Relaxed surfaces of Fe6Mn8Si4Bi5 (Cmmm)

Miller indices refer to the conventional cell with roughly a = 14.5 Å, b = 4.7 Å, c = 11.3 Å. A slab's termination, or an adsorbate's site, needn't be the most stable one. Unless it was free, the lattice is the bulk crystal's, which may come from another functional.

A (001) slab (5 Bi, 6 Fe, 8 Mn and 4 Si atoms, net moment 41.9 μB), relaxed in r2SCAN:
23
Lattice="4.7139 0 0 2.3569 7.0552 0 0 0 25.6904" pbc="T T F"
Bi 4.714 2.498 7.218
Mn 2.357 2.806 8.843
Bi 4.714 7.041 9.046
Mn 4.714 4.37 9.122
Mn 4.714 1.525 10.067
Mn 2.357 5.577 10.311
Si 1.184 3.478 10.99
Si 3.53 3.478 10.99
Fe 2.357 1.393 11.56
Fe 4.714 5.535 11.654
Bi 0 0 12.845
Fe 2.357 4.343 12.825
Fe 4.714 2.712 12.865
Fe 2.357 1.52 14.036
Fe 4.714 5.662 14.131
Si 3.541 3.578 14.7
Si 5.887 3.578 14.7
Mn 4.714 1.478 15.379
Mn 2.357 5.531 15.623
Bi 2.357 0.014 16.644
Mn 2.357 2.685 16.568
Mn 4.714 4.249 16.848
Bi 2.357 4.557 18.473

A (100) slab (20 Bi, 24 Fe, 32 Mn and 16 Si atoms, net moment 170.6 μB), relaxed in r2SCAN:
92
Lattice="4.7139 0 0 0 22.4609 0 0 0 28.5704" pbc="T T F"
Bi 2.357 2.765 7.006
Bi 2.357 19.696 7.006
Bi 0 11.23 7.445
Mn 0 2.617 8.685
Mn 0 19.844 8.685
Bi 0 5.737 8.765
Bi 0 16.724 8.765
Mn 0 8.695 8.852
Mn 0 13.766 8.852
Fe 2.357 1.127 9.021
Fe 2.357 10.055 9.025
Fe 2.357 12.406 9.025
Fe 2.357 21.334 9.021
Mn 2.357 3.995 9.683
Mn 2.357 18.466 9.683
Mn 2.357 7.356 9.84
Mn 2.357 15.105 9.84
Fe 0 0 10.006
Fe 0 11.23 10.261
Si 1.168 2.025 10.819
Si 3.545 2.025 10.819
Si 1.168 20.436 10.819
Si 3.545 20.436 10.819
Si 1.177 9.247 10.928
Si 3.537 9.247 10.928
Si 1.177 13.214 10.928
Si 3.537 13.214 10.928
Mn 0 4.128 11.29
Mn 0 18.333 11.29
Fe 2.357 0 11.435
Mn 0 7.175 11.413
Mn 0 15.286 11.413
Fe 2.357 11.23 11.653
Bi 2.357 5.623 12.158
Bi 2.357 16.838 12.158
Fe 0 1.239 12.813
Mn 2.357 2.694 12.826
Mn 2.357 19.767 12.826
Fe 0 21.221 12.813
Mn 2.357 8.54 12.916
Fe 0 10.01 12.931
Fe 0 12.451 12.931
Mn 2.357 13.921 12.916
Bi 2.357 0 14.19
Bi 0 3.678 14.243
Bi 0 18.783 14.243
Bi 0 7.552 14.328
Bi 0 14.909 14.328
Bi 2.357 11.23 14.381
Fe 0 1.221 15.639
Fe 0 21.24 15.639
Mn 2.357 2.691 15.654
Mn 2.357 8.536 15.745
Mn 2.357 13.925 15.745
Mn 2.357 19.77 15.654
Fe 0 9.991 15.758
Fe 0 12.47 15.758
Bi 2.357 5.608 16.412
Bi 2.357 16.853 16.412
Fe 2.357 0 16.917
Fe 2.357 11.23 17.135
Mn 0 4.056 17.158
Mn 0 18.405 17.158
Mn 0 7.103 17.281
Mn 0 15.358 17.281
Si 1.177 1.983 17.642
Si 3.537 1.983 17.642
Si 1.177 20.478 17.642
Si 3.537 20.478 17.642
Si 1.168 9.206 17.752
Si 3.545 9.206 17.752
Si 1.168 13.255 17.752
Si 3.545 13.255 17.752
Fe 0 0 18.309
Fe 0 11.23 18.565
Mn 2.357 3.874 18.73
Mn 2.357 18.587 18.73
Mn 2.357 7.236 18.888
Mn 2.357 15.225 18.888
Fe 2.357 1.175 19.546
Fe 2.357 10.104 19.549
Fe 2.357 12.357 19.549
Fe 2.357 21.286 19.546
Mn 0 2.536 19.719
Mn 0 19.925 19.719
Bi 0 5.493 19.806
Bi 0 16.967 19.806
Mn 0 8.614 19.885
Mn 0 13.847 19.885
Bi 0 0 21.126
Bi 2.357 8.465 21.565
Bi 2.357 13.995 21.565

A (221) slab (25 Bi, 30 Fe, 40 Mn and 20 Si atoms, net moment 222.1 μB), relaxed in r2SCAN:
115
Lattice="7.4385 0 0 1.4936 22.9015 0 0 0 25.2267" pbc="T T F"
Bi 1.356 8.171 7.233
Mn 7.586 20.855 7.455
Bi 3.538 17.17 7.604
Si 5.178 21.24 7.617
Mn 4.089 7.949 7.739
Si 5.265 10.268 7.765
Mn 3.479 4.417 7.906
Mn 5.228 14.853 7.917
Mn 2.929 20.22 8.032
Fe 4.929 0.211 8.063
Fe 7.668 10.32 8.214
Bi 0.156 0.247 8.278
Fe 2.885 10.279 8.338
Si 4.033 12.642 8.255
Bi 5.814 5.742 8.351
Fe 6.447 12.367 8.418
Si 3.696 2.079 8.49
Mn 6.021 2.847 8.465
Bi 7.965 14.575 8.517
Mn 5.496 18.931 8.577
Fe 1.789 12.211 9.176
Fe 4.212 22.873 9.314
Mn 1.499 2.623 9.394
Mn 6.279 8.437 9.379
Bi 8.121 18.943 9.472
Mn 3.065 15.136 9.63
Fe 6.627 21.408 9.835
Si 3.936 8.994 9.94
Si 4.416 20.644 9.943
Bi 1.892 5.448 9.986
Fe 4.738 11.161 10.036
Mn 1.528 8.599 10.151
Fe 5.248 0.924 10.311
Mn 3.332 18.494 10.312
Mn 5.729 13.77 10.445
Mn 4.21 3.757 10.493
Fe 2.139 21.191 10.556
Si 3.471 12.984 10.716
Bi 5.405 16.612 10.692
Si 3.115 1.62 10.923
Mn 4.293 6.74 10.857
Bi 7.302 11.032 10.88
Fe 0.912 0.635 11.241
Bi 6.826 3.046 11.293
Fe 2.624 10.805 11.384
Mn 1.247 13.575 11.43
Mn 5.879 19.469 11.523
Fe 4.783 22.198 11.788
Bi 6.887 7.103 11.915
Fe 5.198 9.403 11.867
Bi 1.631 16.395 11.95
Si 3.612 20.099 12.109
Si 3.09 8.523 12.152
Mn 2.056 3.352 12.26
Fe 4.968 11.937 12.383
Mn 3.874 14.745 12.431
Mn 1.325 19.315 12.362
Bi 7.438 22.029 12.613
Mn 2.071 6.41 12.796
Fe 0.977 9.219 12.843
Mn 4.62 1.841 12.865
Mn 3.889 17.804 12.967
Si 2.333 1.057 13.118
Si 2.855 12.633 13.075
Bi 4.314 4.761 13.276
Bi 6.497 14.053 13.312
Fe 8.186 11.753 13.359
Fe 2.656 21.86 13.439
Mn 7.505 1.687 13.703
Mn 4.698 7.58 13.797
Fe 3.321 10.351 13.843
Bi 6.557 18.109 13.934
Fe 5.033 20.521 13.986
Bi 6.081 10.124 14.347
Si 2.83 19.536 14.304
Mn 1.652 14.416 14.37
Bi 0.54 4.544 14.535
Si 2.474 8.171 14.511
Mn 1.735 17.399 14.734
Fe 5.3 22.867 14.67
Mn 7.655 7.386 14.781
Mn 2.613 2.662 14.915
Fe 8.135 20.232 14.916
Mn 4.417 12.557 15.076
Fe 1.207 9.995 15.191
Bi 4.053 15.708 15.241
Si 1.529 0.512 15.284
Si 2.009 12.162 15.287
Fe 8.25 22.649 15.391
Mn 2.88 6.02 15.597
Bi 5.262 2.213 15.754
Mn 7.104 12.719 15.848
Mn 4.446 18.533 15.833
Fe 3.226 21.185 15.912
Fe 4.156 8.945 16.051
Mn 0.448 2.225 16.649
Bi 5.419 6.581 16.71
Si 2.249 19.077 16.737
Fe 6.937 8.789 16.809
Mn 7.362 18.308 16.761
Fe 3.06 10.876 16.889
Bi 7.569 15.414 16.876
Bi 5.789 20.909 16.949
Si 1.912 8.513 16.971
Fe 5.715 10.836 17.013
Mn 3.015 0.936 17.194
Fe 8.455 20.945 17.164
Mn 0.717 6.302 17.309
Mn 2.465 16.739 17.321
Si 8.118 10.888 17.462
Mn 1.856 13.206 17.488
Bi 2.406 3.986 17.623
Si 2.261 22.817 17.609
Mn 5.797 0.301 17.772
Bi 4.589 12.985 17.994

A (311) slab (20 Bi, 24 Fe, 32 Mn and 16 Si atoms, net moment 173 μB), relaxed in r2SCAN:
92
Lattice="9.9886 0 0 3.3369 11.7136 0 0 0 27.6221" pbc="T T F"
Mn 10.18 5.58 7.288
Mn 7.757 4.07 7.777
Si 10.103 3.204 7.903
Bi 4.984 4.241 8.09
Mn 10.15 8.841 8.067
Fe 8.674 1.271 8.227
Si 11.774 10.69 8.246
Fe 9.539 11.656 8.259
Bi 7.892 6.959 8.473
Mn 2.262 3.963 8.82
Bi 11.926 6.858 8.995
Bi 3.324 0.898 9.053
Fe 6.301 2.124 9.115
Mn 7.809 9.891 9.319
Bi 4.981 9.024 9.43
Fe 3.737 11.468 9.37
Si 8.486 2.921 9.792
Mn 9.689 5.018 9.894
Fe 0.653 1.993 10.085
Si 10.097 10.302 10.066
Fe 8.029 0.546 10.443
Mn 6.853 4.677 10.37
Mn 12.326 9.475 10.422
Mn 9.661 7.968 10.665
Mn 4.47 3.117 10.847
Fe 5.345 0.402 11.006
Mn 6.911 7.93 11.243
Si 6.778 2.383 11.373
Fe 6.234 10.761 11.355
Bi 1.698 3.966 11.707
Si 8.429 9.823 11.674
Bi 4.718 5.956 11.802
Fe 2.818 1.358 12.039
Mn 9.016 2.86 12.153
Bi 0.051 0.018 12.262
Bi 8.54 5.824 12.416
Mn 4.451 8.859 12.357
Fe 10.619 10.38 12.475
Bi 11.656 7.776 12.683
Si 5.049 1.882 12.875
Mn 6.314 3.966 13.145
Si 6.684 9.35 13.218
Fe 7.284 0.971 13.262
Fe 7.974 11.335 13.519
Mn 8.924 8.485 13.606
Mn 3.662 3.695 13.694
Mn 6.326 7.072 13.928
Mn 1.065 2.282 14.016
Fe 5.352 11.146 14.103
Si 3.305 1.417 14.404
Fe 12.693 9.796 14.36
Mn 3.675 6.801 14.477
Si 4.94 8.886 14.747
Bi 8.321 2.991 14.939
Fe 9.359 0.387 15.147
Bi 1.448 4.943 15.206
Mn 5.537 1.908 15.265
Bi 9.938 10.749 15.36
Mn 10.962 7.907 15.469
Fe 7.17 9.409 15.583
Bi 5.27 4.812 15.82
Si 1.56 0.944 15.948
Bi 8.29 6.801 15.915
Si 3.211 8.384 16.249
Fe 3.755 0.007 16.267
Mn 3.077 2.838 16.379
Fe 4.644 10.365 16.616
Mn 5.519 7.65 16.775
Mn 10.316 2.8 16.957
Mn 7.651 1.292 17.2
Fe 11.948 10.221 17.179
Mn 3.135 6.091 17.252
Fe 9.336 8.774 17.537
Si 9.88 0.465 17.557
Mn 10.288 5.749 17.728
Si 11.491 7.846 17.83
Bi 5.007 1.743 18.192
Mn 2.179 0.876 18.303
Fe 9.589 11.013 18.252
Fe 3.688 8.643 18.507
Bi 8.052 3.909 18.627
Bi 6.664 9.869 18.569
Mn 7.727 6.805 18.802
Bi 2.097 3.808 19.15
Si 8.203 0.077 19.376
Fe 11.303 9.496 19.395
Fe 3.786 10.824 19.363
Bi 5.005 6.526 19.532
Mn 9.827 1.926 19.555
Si 9.874 7.564 19.719
Mn 2.232 6.697 19.845
Mn 9.797 5.188 20.334

A (313) slab (25 Bi, 30 Fe, 40 Mn and 20 Si atoms, net moment 215.1 μB), relaxed in r2SCAN with the first 37 atoms held:
115
Lattice="9.9886 0 0 0.0221 15.0298 0 0 0 26.9385" pbc="T T F"
Fe 2.744 1.295 11.347
Mn 6.972 4.918 11.308
Mn 8.901 2.714 11.936
Fe 4.744 14.102 12.024
Bi 1.668 3.77 12.107
Fe 7.245 0.514 12.225
Si 4.994 1.421 12.245
Si 1.679 11.396 12.206
Fe 9.418 12.303 12.226
Bi 5.005 9.047 12.344
Fe 1.952 13.744 12.426
Mn 7.762 10.103 12.515
Mn 9.691 7.9 13.142
Fe 3.93 11.522 13.103
Mn 6.354 3.111 13.339
Bi 4.743 5.472 13.278
Mn 2.249 9.34 13.373
Si 10 10.29 13.45
Si 3.326 0.314 13.489
Bi 6.674 12.817 13.469
Mn 1.088 1.264 13.565
Mn 6.972 7.493 13.599
Bi 8.583 5.132 13.66
Mn 3.635 2.705 13.796
Fe 9.418 14.112 13.835
Mn 5.564 0.501 14.423
Fe 1.407 11.89 14.512
Bi 8.32 1.558 14.595
Si 8.331 9.184 14.694
Fe 6.081 10.09 14.714
Fe 3.93 13.332 14.713
Si 1.679 14.238 14.733
Bi 1.668 6.834 14.832
Fe 8.604 11.532 14.914
Mn 4.425 7.891 15.003
Mn 6.354 5.687 15.63
Fe 0.593 9.309 15.591
Si 8.665 0.603 7.094
Bi 1.653 13.512 7.222
Fe 6.493 1.66 7.325
Mn 4.318 14.745 7.646
Fe 8.77 2.785 7.779
Mn 6.297 12.197 8.19
Si 6.782 14.565 8.175
Si 0.084 4.787 8.292
Bi 1.371 9.854 8.27
Fe 0.674 0.744 8.455
Bi 3.219 2.206 8.504
Bi 5.18 9.713 8.49
Mn 7.743 5.656 8.619
Mn 3.542 11.981 8.623
Mn 9.09 13.729 8.582
Mn 3.208 7.765 8.771
Fe 6.191 3.234 8.936
Mn 0.435 7.19 8.88
Bi 4.997 5.644 9.063
Mn 2.237 5.09 9.418
Fe 7.997 1.185 9.524
Fe 0.559 2.759 9.738
Si 4.995 13.622 9.682
Fe 2.719 14.491 9.727
Si 8.386 3.653 9.82
Bi 8.329 11.258 9.816
Fe 5.371 0.906 9.915
Mn 1.121 12.266 9.988
Bi 8.035 7.703 10.633
Mn 3.038 10.131 10.633
Fe 7.185 13.807 10.56
Mn 9.694 5.362 10.88
Mn 5.562 11.555 10.879
Mn 4.435 3.463 11.045
Si 3.339 12.529 10.977
Si 6.707 2.517 11.066
Mn 0.336 9.678 11.091
Bi 9.954 15.026 11.096
Bi 1.941 7.307 11.337
Bi 1.396 3.297 15.601
Mn 3.001 0.927 15.847
Bi 3.394 10.608 15.842
Mn 8.89 7.142 15.894
Si 6.618 8.087 15.873
Si 0.02 13.105 15.961
Mn 3.632 5.243 16.059
Mn 7.786 14.079 16.059
Mn 0.299 0.474 16.306
Bi 5.291 2.901 16.305
Fe 6.162 11.827 16.378
Fe 7.955 9.698 17.024
Mn 2.238 13.368 16.951
Si 4.94 6.952 17.118
Bi 5.018 14.376 17.123
Fe 2.778 7.845 17.201
Fe 0.64 11.143 17.211
Si 8.352 12.012 17.256
Fe 5.329 9.419 17.414
Mn 1.1 5.514 17.52
Bi 8.328 4.96 17.875
Fe 7.135 7.37 18.002
Mn 2.902 3.414 18.058
Mn 0.129 2.839 18.167
Mn 5.583 4.948 18.319
Mn 9.806 13.653 18.315
Bi 8.146 0.891 18.448
Bi 0.117 8.398 18.434
Mn 4.258 11.906 18.356
Fe 2.663 9.86 18.483
Si 3.253 5.817 18.647
Bi 1.966 0.75 18.669
Mn 7.05 13.437 18.749
Si 6.565 11.07 18.763
Fe 4.556 7.82 19.16
Mn 9.03 10.889 19.292
Fe 6.833 8.945 19.614
Bi 1.706 12.122 19.716
Si 4.66 10.001 19.845

A (312) slab (20 Bi, 24 Fe, 32 Mn and 16 Si atoms, net moment 173.5 μB), relaxed in r2SCAN with the first 36 atoms held:
92
Lattice="9.9886 0 0 -3.3148 13.0563 0 0 0 26.4955" pbc="T T F"
Mn 4.425 3.432 11.248
Mn 6.972 4.89 11.2
Si 6.663 2.484 11.353
Bi 5.005 9.141 11.429
Mn -2.227 10.21 11.396
Fe 3.93 11.715 11.703
Bi 0 0 11.816
Fe 2.744 1.341 11.928
Mn 8.901 2.846 12.235
Bi 1.668 3.916 12.202
Si 0.011 10.572 12.278
Mn -0.298 8.167 12.432
Mn 2.249 9.625 12.384
Si 4.994 1.635 12.785
Fe 7.245 0.742 12.938
Bi 4.743 5.81 13.028
Mn 6.972 7.855 12.958
Fe 1.407 12.344 13.016
Mn 6.354 3.504 13.538
Bi -1.406 5.549 13.468
Fe -1.385 12.07 13.479
Fe 6.081 10.616 13.557
Si -1.657 9.723 13.71
Mn 1.088 1.733 14.111
Mn 3.635 3.192 14.064
Si 3.326 0.786 14.217
Bi 1.668 7.442 14.293
Mn 4.425 8.512 14.26
Fe 0.593 10.017 14.567
Bi 3.337 11.358 14.68
Fe 6.081 12.699 14.792
Mn 5.564 1.148 15.099
Bi 8.32 2.218 15.066
Si 6.663 8.874 15.142
Mn -1.088 7.926 15.248
Mn 6.354 6.468 15.296
Mn 3.44 11.239 7.18
Bi 1.485 9.294 7.287
Si 5.155 12.937 7.727
Fe 6.219 0.853 7.901
Fe 8.719 2.158 8.104
Si 0.103 4.251 8.289
Mn 0.358 6.806 8.335
Mn 7.733 5.137 8.446
Bi -1.747 10.94 8.479
Mn 1.07 11.962 8.559
Bi 3.26 1.632 8.895
Bi 4.996 5.268 8.933
Fe 0.455 0.384 9.015
Fe 6.234 2.85 9.127
Mn 2.316 4.562 9.354
Si 3.404 12.217 9.409
Mn 3.014 9.836 9.616
Mn 5.672 11.334 9.628
Si 8.431 3.407 9.978
Bi 7.991 7.55 10.028
Mn 0.268 9.598 10.044
Fe 8.023 0.987 10.12
Fe 0.616 2.486 10.072
Fe 5.251 0.7 10.633
Bi 1.933 7.279 10.646
Mn -0.285 5.328 10.71
Fe -0.565 12.306 10.693
Si 1.691 11.432 10.858
Si -1.669 12.982 15.637
Bi 1.404 4.079 15.85
Mn 3.622 6.03 15.786
Fe 0.587 12.109 15.803
Fe -1.914 10.659 15.863
Fe 2.721 8.872 16.424
Fe 5.303 10.371 16.376
Mn 3.069 1.76 16.451
Bi 5.335 3.808 16.467
Si 4.895 7.952 16.517
Mn 7.654 0.024 16.868
Mn 0.322 1.522 16.879
Mn 1.021 6.796 17.141
Si 6.607 12.198 17.087
Fe 7.091 8.508 17.368
Fe 2.882 10.974 17.481
Bi 8.329 6.09 17.563
Bi 0.077 9.727 17.601
Mn -1.048 12.453 17.936
Bi 5.084 0.418 18.017
Mn 5.593 6.221 18.049
Mn 2.979 4.552 18.16
Si 3.234 7.107 18.207
Fe 4.606 9.2 18.392
Fe 7.106 10.505 18.595
Si 4.856 11.477 18.768
Bi 1.852 2.064 19.208
Mn 9.886 0.119 19.315

A (512) slab (25 Bi, 30 Fe, 40 Mn and 20 Si atoms, net moment 217.5 μB), relaxed in r2SCAN:
115
Lattice="13.4705 0 0 5.7572 12.4704 0 0 0 24.8593" pbc="T T F"
Si 3.946 2.948 7.108
Bi 16.202 10.287 7.086
Mn 16.805 7.433 7.253
Mn 15.54 4.63 7.462
Bi 5.931 12.186 7.522
Si 12.255 11.896 7.602
Si 4.402 5.278 7.845
Fe 6.215 6.813 7.832
Bi 10.433 5.427 7.949
Bi 8.315 8.789 7.957
Mn 8.885 3.103 8.127
Bi 14.138 7.125 8.056
Mn 11.263 8.14 8.09
Mn 5.308 9.332 8.108
Mn 2.216 1.66 8.226
Fe 8.416 11.541 8.231
Fe 4.801 1.061 8.319
Fe 5.976 3.632 8.264
Mn 14.713 12.461 8.27
Mn 13.485 9.918 8.413
Si 7.072 1.549 8.623
Fe 7.854 5.501 8.756
Fe 10.6 10.819 8.815
Bi 11.151 1.84 9.28
Si 4.592 7.259 9.34
Fe 3.797 3.484 9.552
Mn 16.215 8.806 9.605
Mn 17.475 11.358 9.56
Bi 14.34 3.626 9.788
Fe 6.807 10.639 9.895
Mn 2.743 5.902 9.999
Si 7.433 3.559 10.057
Fe 5.601 5.274 10.232
Mn 9.595 7.131 10.212
Fe 6.811 7.788 10.186
Mn 12.233 12.167 10.216
Mn 13.785 0.744 10.297
Bi 3.412 0.324 10.547
Si 4.942 9.291 10.514
Fe 5.593 2.246 10.608
Mn 9.737 4.181 10.646
Mn 8.614 1.565 10.698
Bi 11.732 9.226 10.696
Fe 8.895 9.756 10.777
Bi 14.848 11.147 10.786
Si 7.826 5.693 11.074
Bi 11.859 5.82 11.65
Si 5.324 11.316 11.646
Fe 4.329 7.339 11.705
Mn 11.221 0.45 11.823
Mn 12.387 2.922 11.849
Bi 14.999 7.689 11.981
Fe 1.855 2.195 12.108
Si 8.265 7.767 12.123
Mn 16.918 9.949 12.326
Bi 4.108 4.323 12.43
Mn 14.611 4.838 12.409
Fe 6.456 9.319 12.378
Mn 7.075 3.807 12.451
Mn 10.525 11.166 12.533
Fe 7.516 11.797 12.482
Si 13.421 0.878 12.736
Fe 6.36 6.45 12.752
Bi 6.686 0.956 12.878
Mn 9.299 5.723 13.01
Mn 10.465 8.195 13.036
Fe 3.886 1.306 13.154
Bi 9.827 2.825 13.21
Si 8.648 9.799 13.213
Si 13.86 2.952 13.785
Bi 12.595 9.969 14.073
Fe 18.548 11.359 14.082
Mn 11.949 4.464 14.213
Mn 13.072 7.08 14.161
Bi 15.711 11.889 14.164
Fe 16.093 6.399 14.251
Bi 4.804 8.321 14.313
Si 9.031 11.824 14.346
Mn 12.091 1.514 14.647
Fe 2.614 3.372 14.628
Mn 7.9 7.901 14.562
Mn 15.209 8.949 14.643
Fe 1.404 0.858 14.674
Si 14.253 5.086 14.802
Mn 5.472 2.743 14.861
Fe 7.165 10.476 14.965
Bi 7.345 5.019 15.072
Fe 4.418 5.161 15.308
Mn 9.968 9.758 15.299
Mn 11.228 12.31 15.254
Si 3.623 1.386 15.52
Bi 10.535 6.805 15.579
Fe 16.843 10.297 16.044
Fe 13.831 3.144 16.103
Si 14.613 7.096 16.236
Mn 13.958 11.197 16.447
Fe 16.885 7.584 16.54
Fe 15.709 5.013 16.595
Mn 5.999 6.985 16.634
Mn 12.73 8.655 16.589
Fe 5.556 9.574 16.629
Mn 12.801 5.542 16.732
Mn 10.423 0.505 16.769
Bi 7.548 1.52 16.803
Mn 8.664 11.783 16.751
Bi 11.252 3.218 16.91
Bi 19.128 12.327 16.902
Fe 2 1.832 17.028
Si 3.814 3.368 17.014
Bi 8.041 8.929 17.338
Si 15.188 9.219 17.257
Mn 6.146 4.015 17.398
Mn 4.88 1.212 17.606
Si 4.27 5.697 17.751
Bi 11.241 10.829 17.773

A (112) slab (15 Bi, 18 Fe, 24 Mn and 12 Si atoms, net moment 130.7 μB), relaxed in r2SCAN:
69
Lattice="7.4385 0 0 2.9873 14.3555 0 0 0 25.7067" pbc="T T F"
Mn 9.131 12.808 7.644
Fe 2.2 0.18 7.761
Si 6.77 12.902 7.889
Mn 7.017 10.47 8.013
Mn 4.411 12.123 8.157
Bi 6.774 7.699 8.633
Bi 2.256 10.187 8.622
Si 4.65 2.941 8.801
Fe 4.719 0.43 9.002
Fe 2.46 2.041 9.057
Bi 8.206 3.954 9.388
Mn 5.69 5.147 9.447
Mn 4.812 9.512 9.359
Bi 7.446 0.117 9.502
Bi 3.308 6.759 9.665
Si 5.975 11.567 9.906
Fe 8.2 12.352 10.06
Fe 5.687 13.863 10.176
Fe 3.65 11.735 10.696
Si 3.881 1.653 10.786
Mn 6.168 2.455 10.805
Mn 3.334 4.07 10.754
Mn 7.45 9.802 10.753
Mn 5.5 7.705 11.314
Mn 2.94 9.186 11.431
Mn 1.513 1.807 11.451
Si 5.209 10.141 11.647
Fe 8.245 14.208 11.64
Bi 8.126 7.415 12.21
Fe 6.353 12.141 12.204
Fe 3.746 13.624 12.261
Si 3.02 0.17 12.434
Bi 5.618 4.777 12.444
Mn 3.327 6.502 12.59
Bi 8.932 11.571 12.853
Mn 4.112 2.284 13.116
Bi 1.82 4.009 13.263
Si 4.418 8.615 13.272
Fe 6.68 9.517 13.445
Bi 6.751 1.371 13.497
Fe 4.073 11 13.503
Fe 2.181 8.933 14.067
Si 5.217 13 14.06
Mn 5.925 6.979 14.256
Mn 7.486 13.955 14.275
Mn 1.939 1.08 14.392
Mn 8.709 6.331 14.902
Si 3.557 7.132 14.921
Mn 4.104 4.715 14.953
Fe 6.776 11.406 15.01
Mn 2.976 13.339 14.953
Fe 4.738 9.278 15.53
Fe 9.665 10.789 15.646
Si 4.451 11.574 15.8
Bi 4.131 2.027 16.042
Bi 7.431 8.669 16.204
Mn 1.749 3.639 16.26
Bi 6.671 4.832 16.319
Mn 5.613 13.629 16.348
Fe 4.979 6.744 16.65
Fe 2.719 8.355 16.705
Si 2.788 5.845 16.906
Bi 0.665 1.086 17.074
Bi 8.17 12.954 17.085
Mn 6.015 11.018 17.55
Mn 3.408 12.672 17.694
Si 3.655 10.239 17.817
Fe 5.239 8.606 17.945
Mn 8.733 10.334 18.063

A (313) slab (25 Bi, 30 Fe, 40 Mn and 20 Si atoms, net moment 215.3 μB), relaxed in r2SCAN with the first 59 atoms held:
115
Lattice="9.9886 0 0 0.0221 15.0298 0 0 0 29.7697" pbc="T T F"
Fe 3.93 3.131 12.031
Mn 9.713 14.538 12.07
Bi 4.765 12.111 12.206
Mn 2.249 0.948 12.301
Mn 6.376 9.75 12.267
Si 0.011 1.899 12.377
Bi 6.674 4.426 12.397
Si 3.348 6.953 12.417
Mn 1.11 7.903 12.493
Mn 6.994 14.131 12.527
Bi 8.605 11.77 12.588
Mn 3.657 9.343 12.724
Fe 9.418 5.72 12.763
Fe 1.407 3.498 13.44
Mn 5.586 7.139 13.351
Bi 8.342 8.196 13.522
Si 8.331 0.792 13.621
Fe 6.081 1.698 13.641
Fe 3.93 4.94 13.64
Si 1.679 5.846 13.66
Fe 8.604 3.14 13.842
Bi 1.691 13.472 13.759
Mn 4.447 14.529 13.931
Fe 0.593 0.918 14.519
Mn 6.376 12.325 14.558
Bi 1.428 9.898 14.694
Mn 3.039 7.537 14.755
Mn 8.923 13.766 14.789
Bi 3.337 2.213 14.885
Si 0.011 4.74 14.904
Si 6.685 14.716 14.865
Mn 7.762 5.69 14.981
Mn 3.657 11.919 15.015
Bi 5.268 9.558 15.076
Mn 0.32 7.13 15.212
Fe 6.081 3.508 15.251
Mn 2.249 4.926 15.839
Fe 8.059 1.285 15.928
Bi 5.005 5.983 16.01
Fe 0.593 2.727 16.128
Si 8.331 3.633 16.148
Si 5.016 13.609 16.109
Fe 2.766 14.515 16.129
Bi 8.342 11.259 16.247
Fe 5.267 0.927 16.33
Mn 1.11 12.316 16.418
Mn 3.039 10.112 17.046
Fe 7.267 13.735 17.007
Mn 9.691 5.324 17.243
Bi 8.08 7.685 17.181
Mn 5.586 11.553 17.277
Bi 0 0 17.373
Si 6.663 2.527 17.392
Si 3.348 12.503 17.353
Mn 4.425 3.477 17.469
Mn 0.32 9.706 17.503
Bi 1.931 7.345 17.564
Fe 2.744 1.295 17.739
Mn 6.972 4.918 17.7
Bi 1.544 1.649 7.359
Mn 3.486 3.596 7.52
Si 5.296 5.05 8.425
Bi 8.248 2.904 8.675
Fe 3.055 6.05 8.696
Mn 1.097 4.082 8.99
Fe 5.456 7.228 9.165
Mn 3.075 1.739 9.649
Si 6.75 9.264 9.688
Bi 8.333 14.19 9.749
Fe 7.295 5.233 9.802
Si 3.427 4.111 9.899
Bi 9.903 6.621 9.857
Mn 0.298 1.305 9.952
Mn 5.689 3.128 9.988
Mn 4.387 10.114 10.072
Fe 2.877 7.725 10.302
Mn 6.963 11.708 10.259
Bi 1.662 10.155 10.603
Mn 8.96 9.383 10.819
Fe 4.736 5.72 10.948
Si 1.68 3.04 11.136
Fe 9.377 3.884 11.106
Fe 7.247 7.231 11.116
Bi 4.998 0.55 11.157
Si 5.062 8.101 11.216
Mn 7.772 1.624 11.36
Fe 1.923 5.372 11.361
Mn 8.89 2.801 18.41
Fe 4.773 14.084 18.409
Si 4.994 1.385 18.633
Bi 1.676 3.875 18.613
Si 1.634 11.355 18.554
Fe 7.285 0.542 18.664
Fe 9.438 12.224 18.654
Fe 1.96 13.735 18.822
Mn 7.724 10.072 18.95
Bi 5.034 9.301 19.167
Mn 9.721 7.748 19.511
Fe 3.819 11.73 19.467
Mn 2.309 9.341 19.698
Mn 0.985 1.298 19.781
Mn 6.376 3.121 19.818
Si 3.247 0.315 19.871
Bi 6.781 12.835 19.913
Bi 8.352 5.265 20.021
Fe 9.39 14.223 19.967
Mn 3.599 2.686 20.12
Si 9.935 10.192 20.082
Fe 1.24 12.227 20.605
Mn 5.576 0.343 20.779
Bi 8.415 1.522 21.094
Fe 3.641 13.405 21.074
Si 1.4 14.405 21.344
Mn 3.188 0.83 22.25
Bi 5.13 2.777 22.411
